Relaxed structures from a DFT study of B on Si's site at the single Shockley stacking fault (4,2) on (0001) in SiC (P63mc)

They can include metastable forms and reference structures, such as a clean host or a free molecule. Learned potentials proposed many of the starting structures, and made any amorphous part.

A guest at one site (BC144Si143, charge -1), relaxed in r2SCAN:
288
Lattice="9.2357 -5.3322 0 0 10.6644 0 -1.5393 -0.8887 30.214" pbc="T T T"
C 4.618 -2.667 1.891
C 7.697 -2.667 1.891
C 0.001 0 1.891
C 3.079 0 1.891
C 6.158 0 1.891
C 1.54 2.666 1.891
C 4.618 2.666 1.891
C 7.697 2.666 1.891
C 0.001 5.332 1.891
C 3.079 5.332 1.891
C 6.158 5.332 1.891
C 1.54 7.998 1.891
Si 6.158 -3.555 2.515
Si 1.54 -0.889 2.515
Si 4.618 -0.889 2.515
Si 7.697 -0.889 2.515
Si 0.001 1.777 2.515
Si 3.079 1.777 2.515
Si 6.158 1.777 2.515
Si 1.54 4.443 2.515
Si 4.618 4.443 2.515
Si 7.697 4.443 2.515
Si 0 7.109 2.515
Si 3.079 7.109 2.515
C 6.158 -3.555 4.406
C 1.54 -0.889 4.406
C 4.618 -0.889 4.406
C 7.697 -0.889 4.406
C 0 1.777 4.406
C 3.079 1.777 4.406
C 6.158 1.777 4.406
C 1.54 4.443 4.406
C 4.618 4.443 4.406
C 7.697 4.443 4.406
C 0 7.109 4.406
C 3.079 7.109 4.406
Si 7.697 -4.444 5.035
Si 3.079 -1.778 5.035
Si 6.158 -1.778 5.034
Si 1.54 0.888 5.035
Si 4.618 0.888 5.034
Si 7.697 0.888 5.034
Si 0 3.554 5.035
Si 3.079 3.554 5.035
Si 6.157 3.554 5.034
Si 1.54 6.22 5.034
Si 4.618 6.22 5.034
Si 0 8.886 5.035
C 7.697 -4.444 6.923
C 3.079 -1.778 6.923
C 6.157 -1.778 6.923
C 1.54 0.888 6.923
C 4.618 0.888 6.923
C 7.697 0.888 6.923
C 0 3.554 6.923
C 3.079 3.554 6.923
C 6.157 3.554 6.923
C 1.54 6.22 6.923
C 4.618 6.22 6.923
C 0 8.886 6.923
Si 4.618 -2.667 7.558
Si 7.697 -2.667 7.558
Si 0 -0.001 7.558
Si 3.079 -0.001 7.558
Si 6.157 -0.001 7.558
Si 1.54 2.666 7.558
Si 4.618 2.665 7.558
Si 7.697 2.665 7.558
Si 0 5.332 7.558
Si 3.079 5.332 7.558
Si 6.157 5.332 7.558
Si 1.54 7.998 7.558
C 0 -0.001 9.45
C 4.618 -2.667 9.45
C 7.697 -2.667 9.45
C 3.079 -0.001 9.45
C 6.157 -0.001 9.451
C 1.54 2.665 9.45
C 4.618 2.665 9.45
C 7.697 2.665 9.45
C 0 5.332 9.45
C 3.079 5.331 9.451
C 6.157 5.331 9.45
C 1.54 7.997 9.45
Si 7.697 -4.444 10.081
Si 3.079 -1.778 10.081
Si 6.157 -1.778 10.081
Si 1.54 0.888 10.081
Si 4.618 0.888 10.081
Si 7.697 0.888 10.081
Si 0 3.554 10.081
Si 3.079 3.554 10.081
Si 6.157 3.554 10.081
Si 1.54 6.22 10.081
Si 4.618 6.22 10.081
Si 0 8.886 10.081
C 7.697 -4.444 11.965
C 3.079 -1.778 11.965
C 6.157 -1.778 11.966
C 1.54 0.888 11.965
C 4.618 0.888 11.966
C 7.697 0.888 11.966
C 0 3.554 11.965
C 3.079 3.554 11.966
C 6.157 3.554 11.965
C 1.539 6.22 11.966
C 4.618 6.22 11.966
C 0 8.886 11.965
Si 6.158 -3.556 12.6
Si 1.54 -0.89 12.599
Si 4.617 -0.889 12.601
Si 7.697 -0.89 12.601
Si 0 1.777 12.599
Si 3.078 1.776 12.6
Si 6.158 1.777 12.601
Si 1.54 4.442 12.601
Si 4.619 4.443 12.601
Si 7.696 4.443 12.599
Si 0 7.109 12.6
Si 3.078 7.109 12.601
C 6.158 -3.556 14.483
C 1.539 -0.889 14.48
C 4.617 -0.888 14.484
C 7.697 -0.892 14.484
C 0 1.776 14.48
C 3.079 1.776 14.483
C 6.159 1.777 14.484
C 1.54 4.441 14.484
C 4.62 4.444 14.484
C 7.697 4.443 14.48
C 0 7.109 14.483
C 3.077 7.11 14.484
Si 4.618 -2.667 15.116
Si 7.698 -2.671 15.122
Si 0 -0.001 15.116
Si 3.074 0 15.122
Si 6.157 -0.001 15.118
Si 1.538 2.661 15.122
Si 4.618 2.665 15.116
Si 7.7 2.669 15.122
Si 0 5.331 15.116
Si 3.079 5.331 15.118
Si 6.162 5.332 15.122
Si 1.537 8.001 15.122
C 4.619 -2.667 16.996
C 7.7 -2.675 17.003
C 0 -0.001 16.983
C 3.071 0.001 17.003
C 6.158 -0.001 16.999
C 1.537 2.658 17.003
C 4.617 2.665 16.996
C 7.702 2.672 17.003
C 0.001 5.333 16.996
C 3.079 5.331 16.999
C 6.166 5.333 17.003
C 1.535 8.004 17.003
Si 3.078 -1.777 17.635
Si 6.163 -1.783 17.633
Si 4.612 0.886 17.633
Si 7.698 0.895 17.633
Si 3.074 3.549 17.633
Si 0.001 3.553 17.635
Si 6.159 3.555 17.635
Si 1.538 6.227 17.633
Si 4.625 6.218 17.633
Si 7.721 -4.458 17.671
Si 1.515 0.874 17.671
Si 0 8.914 17.671
C 3.081 -1.779 19.521
C 6.17 -1.79 19.521
C 4.603 0.883 19.521
C 7.701 0.904 19.521
C 3.067 3.543 19.521
C 0.001 3.557 19.521
C 6.155 3.553 19.521
C 1.536 6.236 19.521
C 4.634 6.216 19.521
C 7.796 -4.501 19.559
C 1.441 0.831 19.559
C 0.001 9.001 19.559
Si 4.62 -2.668 20.139
Si 7.718 -2.71 20.137
Si 3.031 0.003 20.137
Si 6.158 -0.001 20.138
Si 1.518 2.622 20.137
Si 4.617 2.665 20.139
Si 7.724 2.706 20.137
Si 0.001 5.333 20.139
Si 3.079 5.332 20.138
Si 6.206 5.335 20.137
Si 1.513 8.038 20.137
B 0.001 -0.001 20.151
C 0.001 -0.001 21.916
C 4.619 -2.667 22.028
C 7.698 -2.668 22.027
C 3.078 -0.001 22.027
C 6.158 -0.001 22.027
C 1.539 2.664 22.027
C 4.618 2.665 22.028
C 7.697 2.667 22.027
C 0.001 5.332 22.028
C 3.079 5.332 22.027
C 6.159 5.331 22.027
C 1.539 7.999 22.027
Si 6.161 -3.557 22.649
Si 1.512 -0.873 22.618
Si 4.614 -0.888 22.649
Si 7.698 -0.894 22.649
Si 0.001 1.745 22.618
Si 3.076 1.775 22.649
Si 6.161 1.78 22.649
Si 1.539 4.438 22.649
Si 4.623 4.444 22.649
Si 7.725 4.459 22.618
Si 0.001 7.113 22.649
Si 3.076 7.113 22.649
C 6.157 -3.555 24.549
C 1.534 -0.886 24.536
C 4.618 -0.889 24.549
C 7.697 -0.89 24.549
C 0.001 1.77 24.536
C 3.08 1.777 24.549
C 6.158 1.778 24.549
C 1.54 4.442 24.549
C 4.619 4.443 24.549
C 7.703 4.447 24.536
C 0.001 7.108 24.549
C 3.079 7.11 24.549
Si 4.619 -2.667 25.167
Si 7.701 -2.671 25.161
Si 0.001 0 25.162
Si 3.074 -0.002 25.161
Si 6.158 0 25.167
Si 1.536 2.662 25.161
Si 4.618 2.666 25.167
Si 7.699 2.671 25.161
Si 0.001 5.332 25.167
Si 3.079 5.332 25.167
Si 6.163 5.33 25.161
Si 1.538 8.003 25.161
C 4.619 -2.667 27.062
C 7.698 -2.667 27.06
C 0.001 0 27.061
C 3.078 -0.001 27.06
C 6.158 0 27.062
C 1.539 2.665 27.06
C 4.618 2.666 27.062
C 7.697 2.667 27.06
C 0.001 5.332 27.062
C 3.079 5.332 27.062
C 6.159 5.331 27.06
C 1.54 7.999 27.06
Si 7.698 -4.444 27.683
Si 3.079 -1.778 27.683
Si 6.159 -1.778 27.683
Si 1.539 0.888 27.683
Si 4.617 0.888 27.683
Si 7.697 0.89 27.683
Si 0.001 3.554 27.683
Si 3.078 3.554 27.683
Si 6.158 3.555 27.683
Si 1.54 6.222 27.683
Si 4.62 6.22 27.683
Si 0.001 8.888 27.683
C 7.697 -4.444 29.578
C 3.079 -1.778 29.578
C 6.158 -1.778 29.578
C 1.54 0.888 29.578
C 4.618 0.888 29.578
C 7.697 0.889 29.578
C 0.001 3.554 29.578
C 3.079 3.554 29.578
C 6.158 3.554 29.578
C 1.54 6.221 29.578
C 4.619 6.22 29.578
C 0.001 8.887 29.578
Si 3.079 -3.555 30.207
Si 6.158 -3.555 30.207
Si -1.539 -0.889 30.207
Si 1.54 -0.889 30.207
Si 4.618 -0.889 30.207
Si 0.001 1.777 30.207
Si 3.079 1.777 30.207
Si 6.157 1.777 30.207
Si -1.539 4.443 30.207
Si 1.54 4.443 30.207
Si 4.618 4.443 30.207
Si 0.001 7.11 30.207

A guest at one site (BC144Si143, charge -1), relaxed in r2SCAN:
288
Lattice="9.2357 -5.3322 0 0 10.6644 0 -1.5393 -0.8887 30.214" pbc="T T T"
Si 4.616 -2.659 0.011
Si 7.703 -2.668 0.011
Si 0.001 0 0.012
Si 3.078 0.028 0.048
Si 6.156 0 0.012
Si 1.564 2.652 0.048
Si 4.593 2.652 0.048
Si 7.69 2.664 0.011
Si 0.005 5.327 0.011
Si 3.079 5.331 0.013
Si 6.152 5.327 0.011
Si 1.541 8.005 0.011
C 4.614 -2.65 1.898
C 7.712 -2.671 1.898
C -0.002 -0.002 1.899
C 6.159 -0.002 1.899
C 3.078 0.115 1.936
C 1.638 2.608 1.936
C 4.519 2.609 1.936
C 7.681 2.661 1.898
C 0.012 5.32 1.898
C 3.079 5.335 1.899
C 6.145 5.32 1.898
C 1.543 8.014 1.898
Si 6.157 -3.555 2.515
Si 7.698 -0.89 2.517
Si 1.566 -0.849 2.515
Si 4.591 -0.849 2.515
Si 0.048 1.78 2.515
B 3.079 1.777 2.53
Si 6.109 1.781 2.515
Si 1.561 4.4 2.515
Si 4.597 4.4 2.515
Si 7.695 4.442 2.517
Si 0 7.109 2.515
Si 3.079 7.111 2.517
C 3.079 1.777 4.292
C 6.157 -3.555 4.405
C 1.54 -0.887 4.406
C 4.617 -0.887 4.406
C 7.697 -0.889 4.407
C 0.002 1.777 4.406
C 6.156 1.777 4.406
C 1.541 4.442 4.406
C 4.617 4.442 4.406
C 7.696 4.443 4.407
C 0 7.109 4.405
C 3.079 7.11 4.407
Si 7.701 -4.442 5.022
Si 3.079 -1.774 5.023
Si 6.153 -1.774 5.022
Si 1.568 0.904 4.99
Si 4.59 0.905 4.99
Si 7.692 0.89 5.022
Si 3.079 3.522 4.99
Si 0.004 3.552 5.023
Si 6.154 3.552 5.023
Si 1.54 6.215 5.022
Si 4.617 6.215 5.022
Si 0.004 8.89 5.022
C 7.697 -4.443 6.918
C 3.079 -1.778 6.919
C 6.156 -1.778 6.918
C 1.546 0.892 6.904
C 4.612 0.892 6.904
C 7.696 0.889 6.918
C 3.079 3.547 6.904
C 0 3.554 6.919
C 6.158 3.554 6.919
C 1.539 6.219 6.918
C 4.618 6.219 6.918
C 0.001 8.887 6.918
Si 4.617 -2.667 7.542
Si 7.697 -2.665 7.542
Si 0.007 0.003 7.534
Si 3.079 0.003 7.537
Si 6.151 0.003 7.534
Si 1.543 2.664 7.537
Si 4.615 2.664 7.537
Si 7.697 2.667 7.542
Si -0.001 5.331 7.542
Si 3.079 5.324 7.534
Si 6.158 5.331 7.542
Si 1.541 7.997 7.542
C 4.618 -2.667 9.443
C 7.696 -2.666 9.443
C 0.002 0.001 9.439
C 3.079 0 9.441
C 6.155 0.001 9.439
C 1.54 2.666 9.441
C 4.618 2.666 9.441
C 7.697 2.666 9.443
C 0 5.332 9.443
C 3.079 5.33 9.439
C 6.158 5.332 9.443
C 1.54 7.997 9.443
Si 7.698 -4.444 10.061
Si 3.079 -1.777 10.062
Si 6.157 -1.777 10.061
Si 1.54 0.889 10.061
Si 4.617 0.889 10.061
Si 7.695 0.888 10.061
Si 0.001 3.554 10.062
Si 3.079 3.553 10.061
Si 6.157 3.554 10.062
Si 1.54 6.22 10.061
Si 4.617 6.22 10.061
Si 0.001 8.888 10.061
C 7.697 -4.444 11.956
C 3.079 -1.778 11.957
C 6.157 -1.777 11.956
C 1.54 0.888 11.956
C 4.618 0.888 11.956
C 7.696 0.888 11.956
C 0 3.554 11.957
C 3.079 3.554 11.956
C 6.157 3.554 11.957
C 1.54 6.22 11.956
C 4.618 6.22 11.956
C 0 8.887 11.956
Si 6.157 -3.555 12.58
Si 1.539 -0.889 12.581
Si 4.618 -0.889 12.581
Si 7.696 -0.889 12.581
Si 0 1.777 12.581
Si 3.079 1.777 12.581
Si 6.157 1.777 12.581
Si 1.54 4.443 12.581
Si 4.618 4.443 12.581
Si 7.696 4.443 12.581
Si 0 7.109 12.58
Si 3.079 7.109 12.581
C 6.157 -3.555 14.474
C 1.539 -0.889 14.474
C 4.618 -0.889 14.474
C 7.696 -0.889 14.474
C 0 1.777 14.474
C 3.079 1.777 14.474
C 6.157 1.777 14.474
C 1.539 4.443 14.474
C 4.618 4.443 14.474
C 7.696 4.443 14.474
C 0 7.109 14.474
C 3.079 7.109 14.474
Si 4.618 -2.666 15.1
Si 7.696 -2.666 15.1
Si 0 0 15.1
Si 3.079 0 15.1
Si 6.157 0 15.1
Si 1.539 2.666 15.1
Si 4.618 2.666 15.1
Si 7.696 2.666 15.1
Si 0 5.332 15.1
Si 3.079 5.332 15.1
Si 6.157 5.332 15.1
Si 1.539 7.998 15.1
C 4.618 -2.666 16.99
C 7.696 -2.666 16.99
C 0 0 16.99
C 3.078 0 16.99
C 6.157 0 16.99
C 1.539 2.666 16.99
C 4.618 2.666 16.99
C 7.696 2.666 16.99
C 0 5.332 16.99
C 3.078 5.332 16.99
C 6.157 5.332 16.99
C 1.539 7.998 16.99
Si 7.696 -4.444 17.623
Si 3.078 -1.778 17.623
Si 6.157 -1.778 17.623
Si 1.539 0.889 17.623
Si 4.618 0.889 17.623
Si 7.696 0.889 17.623
Si 0 3.555 17.623
Si 3.078 3.555 17.623
Si 6.157 3.555 17.623
Si 1.539 6.221 17.623
Si 4.618 6.221 17.623
Si 0 8.887 17.623
C 7.696 -4.444 19.517
C 3.078 -1.778 19.517
C 6.157 -1.777 19.517
C 1.539 0.889 19.517
C 4.618 0.889 19.517
C 7.696 0.889 19.517
C 0 3.555 19.517
C 3.078 3.555 19.517
C 6.157 3.555 19.517
C 1.539 6.221 19.517
C 4.618 6.221 19.517
C 0 8.887 19.517
Si 4.618 -2.666 20.146
Si 7.696 -2.666 20.146
Si 0 0 20.145
Si 3.078 0 20.145
Si 6.157 0 20.146
Si 1.539 2.666 20.145
Si 4.618 2.666 20.146
Si 7.696 2.666 20.146
Si 0 5.332 20.146
Si 3.078 5.332 20.146
Si 6.157 5.332 20.146
Si 1.539 7.998 20.146
C 4.617 -2.666 22.031
C 7.696 -2.666 22.031
C 0 0 22.031
C 3.078 0 22.031
C 6.157 0 22.031
C 1.539 2.666 22.031
C 4.618 2.666 22.031
C 7.696 2.666 22.031
C 0 5.332 22.031
C 3.078 5.332 22.031
C 6.157 5.332 22.031
C 1.539 7.998 22.031
Si 6.157 -3.555 22.669
Si 1.539 -0.889 22.668
Si 4.618 -0.889 22.668
Si 7.696 -0.889 22.669
Si 0 1.777 22.668
Si 3.078 1.777 22.668
Si 6.157 1.777 22.669
Si 1.539 4.444 22.668
Si 4.618 4.444 22.669
Si 7.696 4.443 22.668
Si 0 7.109 22.669
Si 3.078 7.109 22.669
C 6.156 -3.555 24.559
C 1.539 -0.889 24.558
C 4.618 -0.889 24.558
C 7.696 -0.889 24.559
C 0 1.777 24.558
C 3.078 1.777 24.558
C 6.157 1.778 24.559
C 1.539 4.444 24.558
C 4.618 4.444 24.559
C 7.696 4.443 24.558
C 0 7.109 24.559
C 3.078 7.109 24.559
Si 4.617 -2.666 25.192
Si 7.696 -2.666 25.192
Si -0.001 0 25.191
Si 3.078 0 25.191
Si 6.156 0 25.192
Si 1.539 2.666 25.191
Si 4.617 2.666 25.192
Si 7.697 2.666 25.192
Si 0 5.331 25.192
Si 3.078 5.331 25.192
Si 6.157 5.333 25.192
Si 1.539 7.999 25.192
C 4.616 -2.665 27.075
C 7.696 -2.666 27.074
C 0 0 27.071
C 3.078 0 27.071
C 6.155 0.001 27.075
C 1.539 2.666 27.071
C 4.617 2.666 27.074
C 7.698 2.667 27.075
C 0 5.33 27.075
C 3.078 5.33 27.075
C 6.158 5.333 27.075
C 1.539 7.999 27.074
Si 7.701 -4.443 27.713
Si 3.075 -1.774 27.713
Si 6.157 -1.777 27.708
Si 1.539 0.889 27.708
Si 4.613 0.89 27.713
Si 7.696 0.889 27.709
Si 0.001 3.55 27.713
Si 3.077 3.55 27.713
Si 6.157 3.555 27.708
Si 1.539 6.221 27.708
Si 4.618 6.221 27.709
Si 0.003 8.89 27.713
C 7.704 -4.442 29.594
C 3.073 -1.771 29.594
C 6.158 -1.778 29.588
C 1.539 0.889 29.574
C 4.61 0.89 29.594
C 7.696 0.889 29.59
C 0.003 3.547 29.594
C 3.076 3.547 29.594
C 6.156 3.554 29.587
C 1.539 6.222 29.588
C 4.618 6.221 29.59
C 0.005 8.893 29.594

A guest at one site (BC144Si143, charge -1), relaxed in r2SCAN:
288
Lattice="9.2357 -5.3322 0 0 10.6644 0 -1.5393 -0.8887 30.214" pbc="T T T"
Si 4.616 -2.665 -0.002
Si 6.157 0 -0.001
Si 4.621 2.668 -0.002
Si 0 5.33 -0.003
Si 3.079 5.332 -0.001
C 0 0 1.778
C 4.617 -2.665 1.893
C 7.695 -2.668 1.892
C 3.078 0.003 1.892
C 6.158 0 1.893
C 1.541 2.664 1.892
C 4.62 2.667 1.893
C 7.7 2.666 1.892
C 0 5.331 1.893
C 3.079 5.332 1.893
C 6.159 5.335 1.892
C 1.537 7.998 1.892
Si 6.159 -3.556 2.508
Si 1.512 -0.872 2.472
Si 4.613 -0.886 2.507
Si 7.697 -0.895 2.507
Si 0 1.745 2.472
Si 3.077 1.777 2.508
Si 6.163 1.781 2.507
Si 1.54 4.437 2.507
Si 4.624 4.447 2.507
Si 7.725 4.46 2.472
Si 0 7.111 2.508
Si 3.074 7.113 2.507
C 6.157 -3.554 4.404
C 1.534 -0.885 4.386
C 4.617 -0.888 4.402
C 7.696 -0.89 4.402
C 0 1.77 4.386
C 3.08 1.778 4.404
C 6.159 1.778 4.402
C 1.54 4.442 4.402
C 4.619 4.445 4.402
C 7.703 4.447 4.386
C 0 7.109 4.404
C 3.078 7.11 4.402
Si 7.7 -4.445 5.015
Si 3.072 -1.773 5.014
Si 6.156 -1.778 5.022
Si 1.536 0.887 5.015
Si 4.619 0.89 5.022
Si 7.698 0.888 5.022
Si 0.001 3.547 5.014
Si 3.08 3.555 5.022
Si 6.165 3.559 5.014
Si 1.539 6.22 5.022
Si 4.618 6.222 5.022
Si 0.001 8.891 5.015
C 7.697 -4.444 6.914
C 3.077 -1.776 6.913
C 6.157 -1.777 6.918
C 1.539 0.889 6.914
C 4.619 0.889 6.918
C 7.697 0.888 6.918
C 0.001 3.552 6.913
C 3.08 3.555 6.918
C 6.16 3.556 6.913
C 1.54 6.22 6.918
C 4.618 6.221 6.918
C 0 8.888 6.914
Si 4.617 -2.665 7.542
Si 7.697 -2.667 7.542
Si 0 0 7.542
Si 3.078 0.001 7.542
Si 6.158 0 7.544
Si 1.54 2.665 7.542
Si 4.62 2.667 7.542
Si 7.698 2.667 7.542
Si 0 5.33 7.542
Si 3.079 5.332 7.544
Si 6.159 5.333 7.542
Si 1.539 7.999 7.542
C 4.618 -2.665 9.443
C 7.697 -2.666 9.443
C 0 0 9.443
C 3.079 0 9.443
C 6.158 0 9.444
C 1.54 2.666 9.443
C 4.619 2.667 9.443
C 7.697 2.666 9.443
C 0 5.332 9.443
C 3.079 5.332 9.444
C 6.158 5.333 9.443
C 1.54 7.999 9.443
Si 7.697 -4.443 10.065
Si 3.079 -1.777 10.065
Si 6.157 -1.777 10.065
Si 1.54 0.889 10.065
Si 4.618 0.889 10.065
Si 7.697 0.889 10.065
Si 0 3.555 10.065
Si 3.079 3.555 10.065
Si 6.158 3.555 10.065
Si 1.54 6.221 10.065
Si 4.618 6.221 10.065
Si 0 8.887 10.065
C 7.697 -4.443 11.958
C 3.079 -1.777 11.958
C 6.157 -1.777 11.958
C 1.54 0.889 11.958
C 4.618 0.889 11.958
C 7.697 0.889 11.958
C 0 3.555 11.958
C 3.079 3.555 11.958
C 6.158 3.555 11.958
C 1.54 6.221 11.958
C 4.618 6.221 11.958
C 0 8.887 11.958
Si 6.158 -3.554 12.584
Si 1.54 -0.888 12.584
Si 4.618 -0.888 12.584
Si 7.697 -0.888 12.584
Si 0 1.778 12.584
Si 3.079 1.778 12.584
Si 6.158 1.778 12.584
Si 1.54 4.444 12.584
Si 4.618 4.444 12.584
Si 7.697 4.444 12.584
Si 0 7.11 12.584
Si 3.079 7.11 12.584
C 6.158 -3.554 14.476
C 1.54 -0.888 14.476
C 4.618 -0.888 14.476
C 7.697 -0.888 14.476
C 0 1.778 14.476
C 3.079 1.778 14.476
C 6.158 1.778 14.476
C 1.54 4.444 14.476
C 4.618 4.444 14.476
C 7.697 4.444 14.476
C 0 7.11 14.476
C 3.079 7.11 14.476
Si 4.618 -2.665 15.103
Si 7.697 -2.665 15.103
Si 0 0.001 15.103
Si 3.079 0.001 15.103
Si 6.158 0.001 15.103
Si 1.54 2.667 15.103
Si 4.618 2.667 15.103
Si 7.697 2.667 15.103
Si 0 5.333 15.103
Si 3.079 5.333 15.103
Si 6.158 5.333 15.103
Si 1.54 7.999 15.103
C 4.618 -2.665 16.992
C 7.697 -2.665 16.992
C 0 0.001 16.992
C 3.079 0.001 16.992
C 6.158 0.001 16.992
C 1.54 2.667 16.992
C 4.618 2.667 16.992
C 7.697 2.667 16.992
C 0 5.333 16.992
C 3.079 5.333 16.992
C 6.158 5.333 16.992
C 1.54 7.999 16.992
Si 7.697 -4.443 17.627
Si 3.079 -1.777 17.627
Si 6.157 -1.777 17.627
Si 1.54 0.889 17.627
Si 4.618 0.889 17.627
Si 7.697 0.889 17.627
Si 0 3.556 17.627
Si 3.079 3.556 17.627
Si 6.158 3.556 17.627
Si 1.54 6.222 17.627
Si 4.618 6.222 17.627
Si 0 8.888 17.627
C 7.697 -4.443 19.519
C 3.079 -1.776 19.519
C 6.157 -1.777 19.519
C 1.54 0.89 19.519
C 4.618 0.89 19.519
C 7.697 0.89 19.519
C 0 3.556 19.519
C 3.079 3.556 19.519
C 6.158 3.556 19.519
C 1.54 6.222 19.519
C 4.618 6.222 19.519
C 0 8.888 19.519
Si 4.618 -2.665 20.15
Si 7.697 -2.665 20.15
Si 0 0.001 20.15
Si 3.079 0.001 20.15
Si 6.158 0.001 20.15
Si 1.54 2.667 20.15
Si 4.618 2.667 20.149
Si 7.697 2.667 20.149
Si 0 5.333 20.15
Si 3.079 5.333 20.15
Si 6.158 5.333 20.15
Si 1.539 7.999 20.15
C 4.618 -2.666 22.034
C 7.697 -2.666 22.033
C 0 0.001 22.033
C 3.079 0.001 22.034
C 6.158 0.001 22.034
C 1.54 2.667 22.034
C 4.619 2.667 22.033
C 7.697 2.667 22.033
C 0 5.333 22.034
C 3.079 5.334 22.034
C 6.158 5.333 22.033
C 1.539 8 22.033
Si 6.158 -3.554 22.673
Si 1.539 -0.888 22.673
Si 4.618 -0.888 22.672
Si 7.697 -0.89 22.674
Si 0 1.778 22.673
Si 3.081 1.779 22.674
Si 6.158 1.779 22.673
Si 1.54 4.444 22.672
Si 4.619 4.445 22.673
Si 7.697 4.444 22.673
Si 0 7.111 22.673
Si 3.077 7.111 22.674
C 6.157 -3.555 24.561
C 1.539 -0.887 24.561
C 4.618 -0.888 24.559
C 7.697 -0.892 24.563
C 0.001 1.777 24.561
C 3.083 1.78 24.563
C 6.159 1.778 24.561
C 1.54 4.444 24.559
C 4.619 4.445 24.561
C 7.697 4.444 24.56
C -0.001 7.11 24.561
C 3.075 7.112 24.563
Si 4.617 -2.665 25.193
Si 7.697 -2.672 25.201
Si -0.001 0 25.199
Si 3.079 0.002 25.193
Si 6.158 0 25.193
Si 1.541 2.667 25.193
Si 4.624 2.67 25.202
Si 7.697 2.668 25.199
Si 0 5.332 25.193
Si 3.078 5.334 25.193
Si 6.159 5.332 25.199
Si 1.534 8.002 25.202
C 4.615 -2.665 27.074
C 7.697 -2.679 27.085
C 0 0 27.075
C 3.081 0.003 27.074
C 6.158 -0.002 27.073
C 1.543 2.667 27.074
C 4.63 2.673 27.086
C 7.697 2.668 27.075
C 0 5.33 27.074
C 3.077 5.335 27.074
C 6.158 5.332 27.075
C 1.528 8.005 27.086
Si 7.697 -4.467 27.746
Si 3.073 -1.776 27.707
Si 6.159 -1.782 27.707
Si 1.537 0.888 27.705
Si 4.622 0.894 27.707
Si 7.697 0.892 27.705
Si -0.002 3.55 27.707
Si 3.085 3.556 27.707
Si 6.178 3.567 27.746
Si 1.536 6.226 27.707
Si 4.621 6.22 27.705
Si -0.02 8.899 27.746
C 7.697 -4.554 29.625
C 3.064 -1.772 29.588
C 6.16 -1.793 29.588
C 1.542 0.891 29.584
C 4.63 0.899 29.588
C 7.697 0.886 29.584
C -0.002 3.539 29.588
C 3.094 3.561 29.588
C 6.254 3.611 29.625
C 1.527 6.232 29.588
C 4.616 6.223 29.584
C -0.096 8.943 29.625
Si 6.182 -3.595 30.211
B -1.539 -0.889 30.21
Si 1.492 -0.889 30.211
Si -0.024 1.737 30.21
Si 6.181 1.819 30.211
Si 4.666 4.443 30.211
Si -0.023 7.151 30.21
